Relaxed structures: amorphous Y53Lu27Hf20 oxide

A learned potential made each cell by melting and quenching, and DFT then relaxed it at 0 K.

A cell of the glass, with its volume free (Hf8Lu10O61Y20), relaxed in r2SCAN+rVV10:
99
Lattice="11.1435 0 0 0 11.1435 0 0 0 11.1435" pbc="T T T"
O 4.933 2.156 0.118
O 2.426 3.779 0.118
O 4.406 5.231 0.164
O 3.368 0 0.263
O 9.076 0.216 0.252
O 7.218 8.021 0.336
O 6.267 10.546 0.298
O 4.341 8.025 0.373
O 7.025 5.368 0.894
Y 8.83 6.666 1.021
O 7.402 2.923 1.148
Y 2.788 1.931 1.22
Hf 2.616 5.775 1.303
Y 2.665 9.358 1.387
Lu 7.325 0.87 1.486
Y 10.825 0.727 1.602
Lu 5.928 8.808 1.742
Lu 5.477 4.266 1.902
O 9.651 4.922 1.975
O 1.96 7.516 2.45
O 1.001 10.329 2.372
O 1.334 4.849 2.5
O 4.057 5.778 2.721
O 9.068 1.321 2.814
O 1.301 1.785 2.825
O 3.91 2.963 2.892
Lu 8.527 3.425 2.977
O 4.268 9.558 3.004
O 9.301 7.649 3.103
O 6.063 1.061 3.304
O 7.22 9.91 3.435
O 6.179 7.496 3.549
O 6.563 4.072 3.731
Lu 10.807 5.667 3.66
Y 0.232 8.727 3.686
Y 2.043 3.54 4.119
Y 3.818 7.455 4.071
Hf 7.845 8.122 4.427
Hf 5.32 10.675 4.375
Y 1.583 0.268 4.477
O 9.425 4.504 4.618
Y 5.179 2.576 4.737
Y 8.506 0.403 4.774
O 10.628 10.559 4.773
O 2.109 9.136 4.987
O 3.766 0.599 5.071
O 10.976 7.256 5.103
O 8.228 2.456 5.345
O 0.97 2.046 5.518
O 0.735 4.74 5.468
Y 7.53 4.758 5.618
O 3.457 3.491 5.809
O 3.292 6.51 5.917
O 6.474 0.411 5.954
O 7.697 6.874 6.011
O 5.179 9.194 5.961
O 8.25 9.564 5.964
Y 10.337 3.218 6.323
O 5.915 3.677 6.608
Y 1.071 6.591 6.663
Lu 3.128 9.503 6.853
Lu 4.324 5.124 7.143
Y 10.556 10.231 7.055
Hf 6.679 9.78 7.236
O 9.32 0.966 7.298
Y 2.351 2.231 7.267
O 1.733 11.068 7.301
O 8.719 4.331 7.414
Y 7.292 2.067 7.495
O 10.405 8.186 7.645
Y 8.92 6.588 7.959
O 2.106 8.073 8.067
O 0.431 2.696 8.282
O 2.949 4.204 8.484
O 11.125 5.893 8.526
O 6.407 0.096 8.611
O 7.546 8.576 8.585
O 4.677 6.753 8.709
O 4.018 9.827 9.01
O 3.606 1.581 9.077
O 10.855 10.471 9.22
Y 10.002 1.467 9.541
O 7.906 2.18 9.546
O 6.019 4.25 9.488
Y 0.242 8.009 9.608
Lu 1.812 11.07 9.624
Hf 3.349 7.872 9.699
Y 0.751 4.3 9.779
O 8.259 5.888 9.916
Hf 4.185 3.612 10.036
Hf 4.94 0.293 10.093
Lu 6.105 6.421 10.37
Lu 8.268 9.553 10.412
O 9.959 3.537 10.532
Hf 7.969 3.902 10.55
O 1.923 6.527 10.599
O 1.841 9.157 10.553
O 0.839 1.298 10.995
O 9.84 8.238 11.033

A cell of the glass, with its volume free (Hf7Lu11O62Y21), relaxed in r2SCAN+rVV10:
101
Lattice="11.1946 0 0 0 11.1946 0 0 0 11.1946" pbc="T T T"
Y 2.309 4.215 0.219
Y 10.635 8.67 0.289
Y 9.663 0.823 0.427
Y 5.65 1.7 0.374
O 10.566 5.285 0.382
Hf 6.242 8.765 0.422
Y 2.29 0.081 0.457
O 3.86 5.718 0.566
Y 8.31 5.652 0.599
Y 2.945 7.749 0.879
O 4.142 3.122 1.237
O 6.904 4.091 1.219
O 7.616 1.209 1.379
O 9.43 7.42 1.755
O 5.255 7.397 1.888
O 0.932 7.456 1.899
O 10.502 10.267 1.853
O 2.66 9.684 2.049
Lu 5.197 5.037 2.065
O 4.711 0.334 2.265
Hf 10.886 5.888 2.278
O 7.016 9.207 2.303
O 2.02 1.327 2.351
O 10.201 2.032 2.389
O 1.257 4.632 2.63
O 9.133 4.833 2.681
Y 8.099 2.894 2.788
Y 6.776 0.085 3.053
Lu 0.306 0.459 3.179
Y 3.766 2.359 3.269
Y 9.14 9.085 3.26
Lu 1.407 8.591 3.655
Hf 3.753 10.46 3.734
O 6.21 2.117 3.836
O 6.425 5.812 3.815
Hf 5.898 7.851 3.771
O 4.124 4.46 3.856
O 3.806 8.388 4.019
Y 10.986 3.387 4.183
O 1.804 10.5 4.43
O 8.615 11.146 4.364
Lu 2.361 5.327 4.546
O 10.634 5.826 4.472
O 7.875 7.875 4.561
O 10.733 8.822 4.591
O 5.743 10.064 4.649
Lu 8.401 5.703 4.685
O 8.995 2.963 4.875
O 3.743 0.922 4.959
O 11.189 1.346 5.07
O 1.74 7.269 5.232
O 1.484 3.762 5.509
O 5.562 7.45 5.819
Hf 9.294 1.068 5.943
Y 5.747 1.372 5.947
Y 5.501 5.105 6.159
Y 10.934 7.294 6.198
Lu 3.511 7.949 6.295
Lu 7.159 9.083 6.324
Y 1.742 0.253 6.469
O 3.41 5.644 6.524
O 7.789 5.198 6.632
O 4.892 3.087 6.809
O 7.763 1.927 7.011
O 3.311 9.997 7.005
O 8.357 10.675 7.114
O 8.953 7.952 7.171
O 10.753 0.475 7.442
O 0.677 8.908 7.497
Y 2.036 4.191 7.606
O 5.472 0.394 7.881
O 2.109 1.924 7.905
O 0.738 6.081 7.902
O 10.207 3.826 8.085
Lu 7.996 3.635 8.321
O 6.362 8.736 8.272
Y 9.979 9.679 8.262
O 5.986 5.514 8.412
O 3.353 7.748 8.458
Lu 7.591 6.898 8.561
Lu 4.276 2.178 8.704
Y 4.523 9.87 8.901
Y 7.422 0.468 8.982
Lu 11.182 2.009 8.981
Hf 1.432 7.802 9.06
O 3.506 4.097 9.41
Hf 10.751 5.304 9.471
O 6.317 2.382 9.612
O 8.679 5.296 9.646
Y 4.339 6.115 9.598
O 10.551 7.528 9.611
O 9.081 1.829 9.72
O 0.907 3.833 9.776
O 3.878 0.7 10.322
O 9.392 10.147 10.317
O 1.856 6.356 10.426
O 1.552 9.164 10.619
O 4.492 8.451 10.715
O 6.337 10.56 10.704
O 0.522 1.01 10.826
O 7.248 7.329 10.754

A cell of the glass, with its volume free (Hf8Lu10O61Y20), relaxed in r2SCAN+rVV10:
99
Lattice="11.2324 0 0 0 11.2324 0 0 0 11.2324" pbc="T T T"
O 2.284 9.356 0.346
O 2.637 4.523 0.409
Y 9.305 7.631 0.423
O 3.273 1.636 0.74
Hf 7.451 1.891 0.665
O 9.475 2.429 0.682
Y 6.739 9.929 0.848
Y 1.265 2.738 0.92
O 7.067 3.941 1.004
Y 10.336 0.052 1.243
Y 4.684 4.954 1.321
Hf 1.386 5.907 1.299
O 5.95 0.668 1.39
Hf 9.036 4.562 1.418
O 11.095 4.564 1.544
O 3.184 6.889 1.601
O 5.632 8.428 1.855
O 8.457 6.389 1.965
O 8.569 9.075 2.114
Hf 4.314 1.306 2.543
O 0.286 1.682 2.55
O 4.924 3.186 2.546
O 0.354 7.371 2.546
Y 2.16 8.854 2.475
O 0.512 10.253 2.717
O 7.668 1.958 2.862
O 3.133 10.815 2.87
O 1.816 5.217 3.247
Y 6.969 7.48 3.223
O 9.434 0.163 3.267
O 5.576 5.72 3.289
O 8.783 4.261 3.471
Lu 6.655 3.717 3.645
Lu 10.091 9.26 3.741
O 2.793 2.077 3.76
Lu 9.784 2.311 3.806
Hf 1.408 0.586 3.93
Lu 7.463 0.178 4.211
Hf 0.157 5.968 4.206
Y 3.545 6.202 4.186
O 3.263 8.262 4.192
O 5.311 0.709 4.265
O 9.855 7.233 4.839
O 6.362 9.157 4.75
Y 4.323 9.93 4.907
O 0.078 1.505 5.21
O 10.809 4.311 5.215
O 8.718 9.925 5.282
O 2.756 0.246 5.546
O 0.266 9.95 5.541
O 8.385 1.585 5.644
O 5.83 3.431 5.626
O 1.258 6.767 5.599
Lu 4.14 2.004 5.802
O 7.273 6.494 6.047
O 4.094 6.137 6.208
Y 9.039 5.121 6.443
Y 9.911 0.129 6.486
Lu 7.566 8.598 6.484
Lu 10.888 8.039 6.639
Y 0.69 3.032 6.706
Lu 5.765 5.122 6.885
O 3.806 9.34 7.037
O 2.793 2.909 7.202
O 5.412 1.012 7.287
Y 1.805 10.652 7.252
Y 2.743 7.183 7.48
Y 7.266 2.103 7.695
O 9.482 9.287 7.714
O 0.327 0.96 7.836
O 10.018 6.425 7.761
O 7.562 4.314 7.876
O 10.18 3.471 8.001
O 1.133 8.691 7.995
O 6.908 9.65 8.221
O 1.591 5.358 8.255
O 8.828 0.65 8.466
Y 4.94 10.495 8.483
O 4.983 4.56 8.808
O 2.885 0.058 9.082
Y 2.921 3.979 9.155
Y 10.871 5.174 9.337
Hf 8.632 9.998 9.388
Y 10.528 1.793 9.532
O 3.013 7.533 9.606
O 7.002 2.456 9.988
O 0.797 3.312 10.038
Lu 6.914 4.66 9.998
Lu 1.061 8.489 10.085
O 7.704 8.621 10.575
O 10.336 9.474 10.581
O 8.992 5.399 10.713
O 4.773 10.141 10.718
O 5.606 6.084 11.03
O 0.281 6.748 10.973
Hf 2.842 11.191 11.004
O 0.818 0.697 11.11
O 8.345 0.099 11.172
Y 4.406 7.896 11.181

A cell of the glass, with its volume free (Hf8Lu10O61Y20), relaxed in r2SCAN+rVV10:
99
Lattice="11.0755 0 0 0 11.0755 0 0 0 11.0755" pbc="T T T"
Hf 1.717 0.377 0.189
Y 9.679 0.523 0.155
O 2.354 3.755 0.28
Lu 3.246 5.602 0.354
Lu 4.071 2.457 0.492
Lu 6.039 9.073 0.516
O 0.293 1.883 0.599
Y 9.362 5.358 0.6
Hf 7.089 2.955 0.66
O 10.25 7.424 0.76
O 7.532 7.194 0.869
O 5.256 4.267 0.975
O 4.784 7.241 1.006
O 0.337 10.16 1.037
O 8.233 10.029 1.138
O 1.924 7.063 1.53
O 2.829 1.14 1.73
O 5.928 1.551 1.886
O 8.638 1.717 1.881
O 7.79 4.293 2.095
O 10.711 4.664 2.125
O 3.132 9.506 2.162
Y 6.169 5.833 2.35
Lu 9.139 8.38 2.405
O 5.969 9.854 2.58
Hf 7.466 0.296 2.673
Hf 3.506 7.637 2.709
Y 0.02 2.606 2.762
O 3.343 5.505 2.867
Y 4.207 0.14 3.156
Y 1.004 5.852 3.22
Y 1.124 9.936 3.182
O 7.848 7.153 3.606
O 11.02 0.588 3.671
O 10.805 8.318 3.659
O 8.291 9.911 3.907
O 5.095 7.442 4.033
Y 7.679 3.383 4.147
O 5.712 4.561 4.116
O 1.48 3.704 4.189
Hf 6.652 8.74 4.309
Y 3.696 3.83 4.378
O 2.284 7.887 4.362
O 7.258 1.212 4.581
O 2.661 10.622 4.613
O 4.406 1.764 4.727
O 9.776 2.908 4.65
O 11.022 6.012 5.098
O 5.38 10.133 5.158
Lu 9.828 0.808 5.439
Y 8.957 6.446 5.613
O 7.705 4.798 5.714
Lu 0.431 8.139 5.746
Y 3.668 8.766 5.945
Lu 0.235 3.915 6.049
Y 5.777 5.804 6.05
Hf 5.721 0.935 6.116
O 6.993 7.764 6.063
Y 2.116 0.724 6.301
O 0.267 10.276 6.331
O 3.938 4.546 6.531
O 0.251 1.858 6.684
O 9.676 8.094 6.979
O 8.797 10.932 7.142
O 9.854 4.968 7.22
O 1.559 7.136 7.198
O 4.37 7.158 7.233
O 4.088 1.494 7.353
O 6.729 2.238 7.381
O 2.825 10.055 7.37
O 5.944 10.604 7.649
Y 7.551 9.069 7.653
O 1.498 4.371 7.979
Hf 2.925 5.91 8.005
O 6.464 4.988 8.061
Lu 4.954 3.365 8.237
Hf 10.474 10.241 8.202
Y 8.423 4.071 8.553
Y 10.909 6.301 8.593
Y 3.971 10.868 8.995
Y 7.064 0.784 9.143
O 8.734 6.449 9.332
O 10.822 8.565 9.329
O 0.233 0.455 9.497
O 4.233 5.165 9.47
O 8.764 10.261 9.516
O 6.699 8.316 9.579
Lu 1.02 3.113 9.832
O 1.943 6.506 9.814
O 10.417 4.428 9.945
Y 6.3 6.162 9.897
O 2.828 1.541 9.956
O 5.706 2.43 10.084
O 8.387 2.071 10.287
Lu 8.846 8.253 10.398
O 2.605 9.873 10.407
O 5.61 10.792 10.483
O 7.575 4.527 10.577
Y 1.2 8.292 10.978

A cell of the glass, with its volume free (Hf7Lu11O62Y21), relaxed in r2SCAN+rVV10:
101
Lattice="11.1279 0 0 0 11.1279 0 0 0 11.1279" pbc="T T T"
Y 10.534 9.897 0.016
Lu 2.187 6.932 0.103
Y 6.908 4.038 0.188
O 3.558 10.943 0.226
O 0.185 2.984 0.334
O 3.098 2.536 0.381
Y 6.927 10.56 0.695
O 8.682 5.162 0.928
O 1.566 9.087 0.867
Y 5.68 7.127 1.003
Lu 9.342 1.988 1.093
O 2.238 4.895 1.123
O 0.221 6.632 1.149
Hf 9.292 7.049 1.14
Lu 1.553 1.139 1.245
O 7.046 1.919 1.453
O 10.681 0.452 1.802
Hf 3.4 9.527 1.781
O 3.57 7.264 1.873
O 5.897 4.9 1.959
O 9.972 8.866 1.954
O 5.446 9.351 2.121
Y 3.947 3.834 2.232
Y 0.305 4.664 2.297
O 7.525 7.362 2.4
O 2.86 0.159 2.645
O 7.783 10.6 2.696
O 9.621 3.294 2.831
Lu 0.642 7.903 2.803
O 1.517 2.654 3.056
O 9.886 6.255 3.137
Y 7.997 5.074 3.285
O 2.458 8.879 3.534
Lu 9.824 10.375 3.493
Y 6.791 1.471 3.563
O 4.731 2.257 3.632
Hf 6.894 8.93 3.637
O 1.279 6.094 3.886
O 3.826 4.791 4.09
Y 3.409 6.847 4.086
Lu 2.855 1.44 4.409
Y 10.808 2.137 4.428
O 0.583 11.099 4.423
O 7.172 3.406 4.629
O 5.593 7.657 4.587
O 8.904 0.978 4.742
O 0.055 8.526 4.863
O 8.547 9.214 4.941
O 6.07 10.504 4.88
Hf 1.798 9.722 5.322
Y 10.597 6.262 5.369
Y 5.115 3.925 5.522
O 8.393 5.797 5.462
O 10.642 4.039 5.581
O 3.453 10.818 5.623
O 2.916 8.033 5.966
O 1.139 1.874 6.115
O 3.718 2.473 6.233
Y 4.936 8.965 6.205
Y 7.702 10.926 6.247
Y 8.456 3.697 6.481
Lu 10.178 9.372 6.609
Y 1.693 3.9 6.73
O 3.596 5.059 6.955
O 6.577 4.674 7.185
Y 7.556 6.751 7.228
O 0.989 10.069 7.211
Y 4.518 0.8 7.257
O 6.683 1.431 7.253
O 0.842 6.02 7.275
O 9.698 7.556 7.307
O 6.896 9.102 7.386
Y 2.8 6.932 7.834
O 9.361 10.917 7.822
O 9.571 2.377 7.949
O 5.189 7.154 7.9
Y 0.348 1.019 8.016
O 4.082 9.788 8.14
O 9.176 5.339 8.411
O 1.081 3.104 8.727
Y 5.057 4.971 8.753
O 3.219 1.121 8.939
Hf 10.742 6.774 8.902
Lu 8.01 1.13 9.078
O 1.355 7.944 9.31
Lu 5.677 8.798 9.281
Lu 10.108 3.767 9.486
O 3.041 5.413 9.7
Lu 2.514 9.903 9.658
O 6.023 0.18 9.876
O 5.412 3.084 9.923
O 0.811 0.12 10.131
O 0.396 5.343 10.067
Hf 4.425 1.394 10.406
O 8.476 2.79 10.377
O 6.146 5.878 10.377
O 9.798 7.837 10.403
Hf 1.876 3.914 10.482
O 3.95 8.335 10.613
O 8.806 0.108 10.874
O 6.969 8.595 10.987

A cell of the glass, with its volume free (Hf8Lu10O61Y20), relaxed in r2SCAN+rVV10:
99
Lattice="11.3044 0 0 0 11.3044 0 0 0 11.3044" pbc="T T T"
O 3.801 0.478 0.076
O 5.591 3.448 0.19
O 2.956 5.724 0.187
O 1.423 1.497 0.624
O 10.893 3.449 0.792
Y 2.18 10.497 0.778
O 11.093 10.613 0.825
Hf 10.736 1.312 0.985
O 8.666 1.057 1.125
Y 2.045 3.641 1.062
Hf 4.451 7.331 1.075
O 8.512 8.734 1.214
O 5.808 8.796 1.34
O 1.181 8.097 1.473
Y 5.317 11.131 1.613
Y 10.473 8.877 2.061
Y 5.913 3.859 2.249
O 3.672 3.421 2.445
O 3.549 10.234 2.455
O 5.049 6.09 2.607
O 5.939 1.744 2.733
O 10.341 6.432 2.688
O 8.075 3.588 2.774
Lu 10.173 4.215 2.798
O 10.512 1.901 2.958
O 1.193 4.521 2.98
Lu 7.365 8.795 3.065
Y 1.257 6.703 3.165
Y 8.202 1.439 3.385
O 6.628 10.704 3.478
O 0.687 10.174 3.781
O 9.353 8.816 3.943
Y 2.684 3.55 4.298
O 3.083 7.671 4.25
Lu 0.338 0.932 4.413
Y 2.778 9.928 4.419
O 2.63 1.009 4.492
Lu 5.388 0.976 4.63
O 7.089 7.302 4.637
Lu 9.44 6.668 4.701
Lu 4.981 6.619 4.785
O 9.928 4.602 4.931
O 0.319 7.299 5.01
O 9.825 0.166 5.123
O 7.193 1.465 5.468
O 1.053 2.64 5.58
O 3.38 5.292 5.586
O 4.447 2.704 5.671
Y 10.778 9.38 5.651
O 4.194 11.066 6.107
O 1.695 9.263 6.302
Lu 2.123 7.143 6.355
O 6.256 5.047 6.485
Hf 2.79 1.525 6.553
Y 10.832 3.755 6.7
O 4.804 7.674 6.702
O 9.374 7.673 6.678
O 7.026 10.078 6.796
Y 8.633 0.414 6.889
Y 7.145 7.923 6.88
Hf 4.514 4.271 7.04
O 9.26 2.418 7.331
O 0.635 5.741 7.279
O 1.4 0.541 7.495
O 2.73 3.275 7.572
O 10.352 10.286 7.716
Hf 5.513 11.015 7.663
Y 7.567 3.609 7.899
Lu 2.46 10.004 8.15
O 9.23 5.044 8.348
O 3.834 0.973 8.388
Lu 10.396 6.805 8.394
O 6.795 1.035 8.555
O 3.879 5.571 8.58
O 2.23 7.793 8.596
O 5.458 3.598 8.794
O 4.569 9.79 8.806
O 0.393 3.184 8.891
Y 1.801 4.832 8.902
Y 4.582 7.649 8.966
O 6.819 7.921 9.01
Y 1.719 1.564 9.561
Hf 10.629 10.303 9.656
O 8.633 10.434 9.86
O 1.385 10.598 9.9
O 8.078 2.965 10.021
O 10.816 8.353 9.958
Y 5.048 1.668 10.131
Y 10.082 3.865 10.111
O 0.202 5.723 10.117
O 10.312 1.168 10.238
O 3.035 3.31 10.323
Hf 4.591 4.709 10.378
Hf 8.164 1.02 10.48
Lu 1.414 7.469 10.733
Y 7.236 9.068 10.829
O 5.443 6.5 10.894
O 6.468 0.047 11.059
O 3.347 8.495 11.147
